Relaxed structures from a DFT study of interstitial H near the interface of monoclinic HfO2(001) on amorphous SiO2

They can include metastable forms and reference structures, such as a clean host or a free molecule. Learned potentials proposed many of the starting structures, and made any amorphous part.

A periodic cell (HHf50O178Si39, charge -1), relaxed in HSE06:
268
Lattice="11.4649 0 0 0.1224 11.5557 0 0 0 26.6217" pbc="T T T"
O 10.748 1.629 0.079
O 0.58 4.035 0.118
O 2.846 8.584 0.08
O 7.928 8.801 0.098
O 1.149 6.691 0.18
O 6.143 4.092 0.315
O 0.567 9.272 0.513
O 7.466 0.297 0.65
O 9.669 5.269 0.594
Hf 5.696 11.463 0.708
O 5.434 7.023 0.825
Hf 9.989 9.004 0.941
Hf 3.521 6.772 0.999
Hf 7.741 4.493 1.236
Hf 1.026 2.249 1.326
Hf 9.198 0.83 1.372
O 2.945 2.269 1.539
Hf 4.74 3.205 1.541
Hf 2.403 10.112 1.514
Hf 0.149 5.581 1.621
O 1.126 0.231 1.741
Hf 6.831 8.001 1.694
O 8.378 2.706 1.777
O 3.654 4.93 1.867
O 5.898 9.759 1.893
O 10.634 7.357 1.998
O 5.565 1.466 2.428
O 10.143 10.705 2.361
O 7.767 6.201 2.462
O 0.953 3.853 2.645
O 3.329 8.402 2.568
O 10.89 1.786 2.745
O 8.638 8.699 2.713
O 3.9 11.026 2.68
O 6.405 4.065 2.848
O 1.729 6.343 2.795
O 8.231 0.608 3.29
O 10.354 5.15 3.277
O 1.294 9.76 3.296
O 5.959 7.653 3.541
Hf 0.231 0.014 3.625
Hf 7.18 2.304 3.702
O 3.955 3.096 3.69
Hf 9.514 6.995 3.703
Hf 4.855 9.403 3.713
Hf 2.679 4.663 3.759
Hf 3.981 1.116 4.009
Hf 1.804 7.962 4.126
Hf 8.688 10.333 4.077
Hf 10.899 3.37 4.17
Hf 6.349 5.735 4.184
O 1.949 0.902 4.344
O 6.677 10.096 4.446
O 8.889 3.074 4.517
O 4.349 5.609 4.468
O 11.251 7.596 4.558
O 10.563 10.57 5.033
O 5.909 1.333 5.065
O 8.247 5.964 5.133
O 1.348 3.647 5.162
O 3.669 8.3 5.167
O 11.171 1.48 5.345
O 4.379 10.768 5.302
O 6.625 3.813 5.395
O 2.083 6.091 5.417
O 8.973 8.413 5.374
O 1.387 8.967 5.941
O 8.305 11.319 5.928
O 3.624 1.908 6.021
O 10.528 4.396 5.986
O 5.998 6.599 6.099
Hf 1.614 1.762 6.288
Hf 8.504 4.085 6.34
Hf 10.877 8.641 6.33
Hf 6.297 11.01 6.268
Hf 3.964 6.408 6.372
Hf 9.924 0.442 6.698
Hf 5.326 2.771 6.696
Hf 3.127 9.69 6.729
Hf 0.799 5.082 6.799
Hf 7.733 7.385 6.793
O 2.09 11.432 7.005
O 8.983 2.257 7.132
O 4.332 4.537 7.093
O 6.731 9.156 7.098
O 11.324 6.872 7.237
O 10.89 10.301 7.642
O 6.235 1.078 7.668
O 1.675 3.368 7.743
O 8.595 5.684 7.781
O 4.025 7.996 7.774
O 4.797 10.56 7.908
O 0.119 1.316 7.958
O 7.042 3.658 7.99
O 2.469 5.95 8.046
O 9.376 8.218 8.046
O 8.848 0.108 8.524
O 2.041 9.331 8.518
O 4.348 2.488 8.574
O 11.183 4.73 8.638
O 6.698 7.073 8.7
Hf 7.923 1.897 8.888
Hf 5.688 8.837 8.921
Hf 1.099 11.129 8.861
Hf 3.339 4.229 8.965
Hf 10.249 6.53 9.066
Hf 4.726 0.626 9.269
Hf 9.395 9.864 9.348
Hf 0.18 2.91 9.377
Hf 7.123 5.231 9.422
Hf 2.506 7.578 9.447
O 2.719 0.31 9.632
O 7.411 9.561 9.732
O 5.112 4.945 9.842
O 9.653 2.46 9.87
O 0.544 7.129 9.922
O 11.269 10.151 10.198
O 6.608 0.857 10.255
O 2.042 3.199 10.319
O 8.977 5.388 10.399
O 4.44 7.762 10.395
O 7.345 3.312 10.527
O 5.15 10.25 10.498
O 0.483 1.008 10.556
O 2.847 5.615 10.639
O 9.71 7.91 10.756
O 4.337 1.619 11.075
O 2.119 8.838 11.117
O 8.987 10.96 11.147
O 11.268 3.883 11.264
Hf 2.343 1.227 11.513
O 6.732 6.137 11.532
Hf 9.229 3.641 11.574
Hf 4.728 5.946 11.613
Hf 7.078 10.469 11.596
Hf 0.128 8.248 11.717
Hf 6.147 2.211 11.784
Hf 10.777 11.54 11.83
Hf 3.867 9.473 11.884
Hf 1.57 4.601 12.031
O 3.017 11.143 12.32
Hf 8.423 7.043 12.398
O 7.538 8.774 12.389
O 5.023 3.869 12.473
O 1.473 6.87 12.576
O 11.038 9.841 12.708
O 9.649 1.652 12.797
O 7.212 0.678 12.876
O 2.558 2.898 12.855
O 7.629 3.076 13.037
O 4.012 7.722 13.001
O 9.361 4.951 13.083
O 5.452 10.519 13.079
O 0.694 0.65 13.174
O 10.496 7.074 13.216
O 3.307 5.396 13.268
Si 4.017 3.129 13.536
O 4.799 1.62 13.604
Si 8.26 1.708 13.635
Si 2.73 6.884 13.586
O 0.489 4.783 13.664
Si 10.595 5.57 13.947
Si 5.034 0.067 14.224
O 1.606 9.807 14.277
O 8.064 6.915 14.384
Si 0.816 11.26 14.471
O 3.939 3.55 15.05
O 2.314 7.391 15.068
O 10.775 10.983 15.058
O 3.91 11.102 15.068
O 8.204 1.676 15.259
O 6.144 0.232 15.374
O 10.387 5.313 15.542
Si 1.63 8.783 15.544
O 8.972 9.064 15.595
O 1.484 0.371 15.745
Si 8.233 7.618 15.804
O 0.091 8.632 15.993
Si 10.36 9.743 16.022
Si 6.902 1.363 16.222
Si 2.897 11.117 16.306
O 6.006 2.708 16.451
Si 4.62 3.562 16.497
O 6.788 7.797 16.485
O 2.495 9.576 16.672
O 4.804 5.122 16.844
O 9.051 6.84 17
Si 10.256 5.774 17.083
O 3.521 2.932 17.486
O 0.179 6.46 17.549
O 10.235 10.319 17.506
O 3.398 0.298 17.587
O 7.234 0.736 17.671
O 4.579 7.665 17.708
Si 6.089 8.271 17.843
O 6.326 9.859 17.902
Si 4.21 6.106 17.989
O 2.632 5.924 18.173
O 9.999 4.634 18.253
Si 3.077 1.677 18.38
O 1.505 1.708 18.716
Si 7.047 11.062 18.706
Si 1.195 6.299 18.785
Si 10.066 10.563 19.075
O 4.972 5.635 19.329
O 6.637 7.669 19.26
O 8.473 10.673 19.378
O 10.749 0.345 19.453
O 1.303 7.667 19.608
O 3.993 1.738 19.692
Si 10.683 4.336 19.73
O 0.622 5.144 19.758
O 5.974 11.411 19.848
Si 0.391 1.436 19.866
O 10.728 9.341 19.905
O 11.015 2.793 20.028
Si 6.129 6.408 20.138
O 7.371 5.434 20.406
O 1.796 10.073 20.385
Si 0.706 8.868 20.478
Si 4.826 0.773 20.678
O 9.758 4.794 20.98
O 1.2 0.936 21.197
Si 2.214 11.156 21.529
O 3.811 11.469 21.473
O 5.808 1.671 21.57
Si 8.302 4.959 21.64
O 5.448 6.783 21.568
O 5.183 4.148 22.012
O 0.521 8.43 22.026
O 7.701 3.545 22.22
Si 6.194 2.957 22.449
Si 5.005 5.637 22.629
O 8.275 6.119 22.796
O 1.791 10.473 22.941
O 3.519 5.783 23.167
Si 0.718 9.306 23.379
O 10.748 9.874 23.83
O 5.98 5.704 23.917
O 5.962 2.451 23.972
Si 7.345 6.517 24.089
O 9.876 0.731 24.334
O 6.997 8.068 24.33
O 3.546 1.195 24.398
O 1.594 4.796 24.383
O 8.215 10.279 24.416
O 11.432 2.809 24.466
Si 3.142 5.115 24.607
O 1.26 8.393 24.593
Si 9.715 10.733 24.724
O 10.58 5.271 24.805
Si 4.662 2.303 24.919
O 3.897 3.712 24.921
O 0.957 0.386 25.029
Si 11.114 1.385 25.126
Si 0.315 4.241 25.128
Si 7.218 9.36 25.309
O 8.1 5.965 25.42
Si 2.472 0.727 25.529
O 3.486 6.088 25.789
Si 9.674 6.13 25.821
O 5.937 10.21 25.755
O 10.136 7.643 25.982
H 2.097 2.044 26.151
Si 1.342 8.178 26.19
O 9.916 10.678 26.334
O 5.023 1.784 26.416
O 3.26 11.252 26.565

A periodic cell (Hf50O178Si39), relaxed in r2SCAN:
267
Lattice="11.4649 0 0 0.1224 11.5557 0 0 0 26.6217" pbc="T T T"
O 0.525 4.064 0.042
O 10.418 1.849 0.079
O 2.892 8.625 0.078
O 7.933 8.84 0.105
O 3.445 11.352 0.137
O 1.188 6.709 0.216
O 2.768 2.276 0.54
O 9.616 5.235 0.548
O 0.581 9.281 0.486
O 7.409 0.269 0.582
Hf 5.63 11.36 0.564
O 5.5 6.868 0.776
Hf 3.555 6.753 0.937
Hf 9.993 8.995 0.966
Hf 7.679 4.502 1.113
Hf 0.754 2.179 1.182
Hf 9.089 0.779 1.363
Hf 4.522 3.064 1.478
Hf 2.399 10.097 1.525
Hf 0.127 5.547 1.578
O 8.25 2.739 1.724
O 3.569 4.869 1.746
Hf 6.805 7.987 1.658
O 1.156 0.279 1.791
O 5.775 9.698 1.823
O 10.614 7.329 1.987
O 5.395 1.403 2.405
O 7.737 6.112 2.408
O 10.079 10.676 2.385
O 0.896 3.74 2.531
O 3.273 8.314 2.551
O 10.771 1.725 2.717
O 6.213 4.027 2.658
O 8.583 8.642 2.706
O 1.638 6.251 2.834
O 3.794 10.918 2.831
O 10.336 5.108 3.241
O 8.103 0.578 3.253
O 3.473 2.814 3.254
O 1.212 9.709 3.253
O 5.892 7.572 3.475
Hf 7.09 2.302 3.63
Hf 0.309 11.539 3.644
Hf 2.561 4.619 3.717
Hf 9.481 6.949 3.695
Hf 4.809 9.326 3.737
Hf 3.947 0.993 4.066
Hf 10.832 3.327 4.13
Hf 6.29 5.667 4.125
Hf 1.745 7.929 4.114
Hf 8.638 10.302 4.071
O 1.903 0.759 4.422
O 4.295 5.378 4.443
O 6.626 10.037 4.42
O 8.813 3.04 4.451
O 11.203 7.547 4.555
O 5.855 1.312 5.032
O 10.519 10.532 5.032
O 1.279 3.618 5.101
O 8.192 5.91 5.079
O 3.627 8.238 5.147
O 11.117 1.455 5.328
O 6.555 3.776 5.306
O 2.045 6.054 5.412
O 8.923 8.373 5.357
O 4.361 10.712 5.357
O 3.57 2.02 5.915
O 1.343 8.957 5.915
O 8.261 11.281 5.907
O 10.468 4.353 5.952
O 5.938 6.572 6.017
Hf 1.559 1.72 6.288
Hf 8.452 4.043 6.307
Hf 10.824 8.609 6.333
Hf 6.268 10.948 6.291
Hf 3.912 6.342 6.365
Hf 9.882 0.401 6.7
Hf 5.301 2.735 6.7
Hf 3.086 9.636 6.744
Hf 0.744 5.045 6.785
Hf 7.678 7.329 6.764
O 2.118 11.43 7.04
O 8.934 2.219 7.097
O 4.347 4.519 7.119
O 6.694 9.108 7.08
O 11.295 6.842 7.222
O 6.194 1.033 7.648
O 10.864 10.264 7.639
O 1.635 3.338 7.711
O 8.556 5.637 7.739
O 3.99 7.939 7.755
O 0.079 1.278 7.944
O 4.767 10.506 7.933
O 6.99 3.619 7.956
O 2.43 5.903 8.039
O 9.332 8.183 8.024
O 8.808 0.072 8.513
O 4.273 2.425 8.534
O 1.994 9.287 8.509
O 11.14 4.698 8.618
O 6.65 7.022 8.664
Hf 7.896 1.866 8.887
Hf 5.656 8.798 8.938
Hf 1.075 11.104 8.879
Hf 3.311 4.2 8.972
Hf 10.217 6.508 9.063
Hf 4.691 0.589 9.282
Hf 0.151 2.885 9.371
Hf 7.088 5.195 9.414
Hf 9.372 9.82 9.356
Hf 2.486 7.541 9.453
O 2.693 0.251 9.662
O 7.381 9.528 9.718
O 9.621 2.44 9.847
O 5.083 4.887 9.852
O 0.517 7.09 9.917
O 6.583 0.832 10.246
O 11.253 10.114 10.204
O 2.017 3.168 10.304
O 8.953 5.365 10.375
O 4.425 7.726 10.382
O 0.447 0.983 10.547
O 7.315 3.288 10.515
O 5.128 10.226 10.512
O 2.822 5.596 10.644
O 9.676 7.909 10.728
O 4.31 1.614 11.069
O 2.108 8.826 11.109
O 8.969 10.941 11.139
O 11.245 3.86 11.256
Hf 2.306 1.208 11.532
O 6.711 6.111 11.516
Hf 9.204 3.625 11.575
Hf 4.706 5.912 11.633
Hf 7.052 10.459 11.6
Hf 0.108 8.238 11.712
Hf 6.122 2.191 11.79
Hf 10.754 11.519 11.845
Hf 3.85 9.46 11.9
Hf 1.551 4.582 12.041
O 3.023 11.139 12.343
Hf 8.397 7.03 12.393
O 7.509 8.758 12.372
O 5.006 3.854 12.499
O 1.458 6.876 12.591
O 11.017 9.82 12.72
O 9.642 1.647 12.784
O 7.209 0.664 12.873
O 2.542 2.886 12.854
O 7.611 3.067 13.033
O 4.015 7.699 12.994
O 0.712 0.672 13.149
O 9.339 4.938 13.081
O 5.454 10.507 13.093
O 10.473 7.067 13.173
O 3.281 5.386 13.29
O 4.788 1.597 13.612
Si 8.254 1.701 13.638
Si 3.997 3.101 13.563
Si 2.719 6.886 13.602
O 0.462 4.769 13.655
Si 10.575 5.577 13.937
Si 5.049 0.05 14.254
O 1.634 9.861 14.281
O 8.062 6.946 14.376
Si 0.872 11.329 14.487
O 3.876 3.497 15.084
O 2.327 7.435 15.078
O 3.948 11.058 15.114
O 10.823 11.065 15.058
O 8.224 1.677 15.262
O 6.168 0.245 15.392
O 10.393 5.386 15.536
Si 1.638 8.832 15.55
O 8.996 9.144 15.501
O 1.559 0.455 15.739
Si 8.25 7.71 15.77
O 11.55 8.672 15.95
Si 10.375 9.805 15.992
Si 6.915 1.394 16.235
O 6.033 2.759 16.401
O 6.812 7.965 16.442
Si 2.934 11.162 16.353
Si 4.638 3.599 16.497
O 2.459 9.635 16.712
O 4.813 5.184 16.755
O 9.066 6.945 16.978
Si 10.275 5.876 17.072
O 0.195 6.573 17.541
O 10.229 10.344 17.49
O 3.468 0.353 17.617
O 3.62 2.995 17.585
O 7.22 0.815 17.711
O 4.612 7.739 17.66
Si 6.108 8.377 17.819
Si 4.247 6.174 17.917
O 6.29 9.968 17.966
O 2.666 6.017 18.102
O 10.038 4.714 18.221
Si 3.167 1.72 18.458
O 1.589 1.742 18.766
Si 1.244 6.386 18.751
Si 7.057 11.148 18.772
Si 10.098 10.61 19.065
O 5.025 5.681 19.248
O 6.689 7.728 19.203
O 10.808 0.386 19.424
O 8.507 10.736 19.387
O 1.362 7.738 19.61
Si 10.757 4.397 19.678
O 0.707 5.188 19.695
O 4.065 1.775 19.788
Si 0.434 1.484 19.878
O 10.768 9.391 19.901
O 11.049 2.847 19.984
O 6.052 11.509 19.979
Si 6.186 6.452 20.058
O 7.439 5.486 20.317
Si 0.745 8.927 20.491
O 1.822 10.144 20.482
Si 4.855 0.817 20.827
O 9.856 4.899 20.93
O 1.192 1.01 21.25
Si 8.375 4.989 21.535
O 5.508 6.827 21.494
Si 2.204 11.242 21.637
O 3.81 11.507 21.57
O 5.787 1.672 21.831
O 7.824 3.535 22.045
O 5.317 4.203 22.03
O 0.544 8.455 22.036
Si 6.335 3.025 22.489
Si 5.053 5.705 22.57
O 8.309 6.104 22.739
O 1.694 10.578 23.048
O 3.548 5.819 23.077
Si 0.742 9.291 23.408
O 5.974 5.862 23.901
Si 7.406 6.556 24.016
O 10.767 9.748 23.974
O 6.419 2.795 24.108
O 7.207 8.13 24.245
O 10.162 0.665 24.307
O 11.248 2.961 24.393
O 1.702 4.704 24.359
O 3.41 1.356 24.471
Si 3.221 5.171 24.538
O 8.283 10.419 24.49
O 1.332 8.342 24.582
O 10.679 5.456 24.765
Si 9.82 10.746 24.794
O 4.148 3.889 24.898
Si 0.334 4.331 25.052
Si 11.09 1.598 25.204
Si 5.438 3.052 25.348
Si 7.301 9.39 25.269
O 8.102 5.944 25.37
O 3.461 6.226 25.69
O 5.932 10.129 25.657
O 1.078 1.093 25.799
Si 9.668 6.157 25.798
Si 2.807 1.115 25.859
O 10.099 7.67 26.013
Si 1.394 8.185 26.182
O 5.178 1.819 26.408
O 9.96 10.754 26.42
O 6.119 4.001 26.571
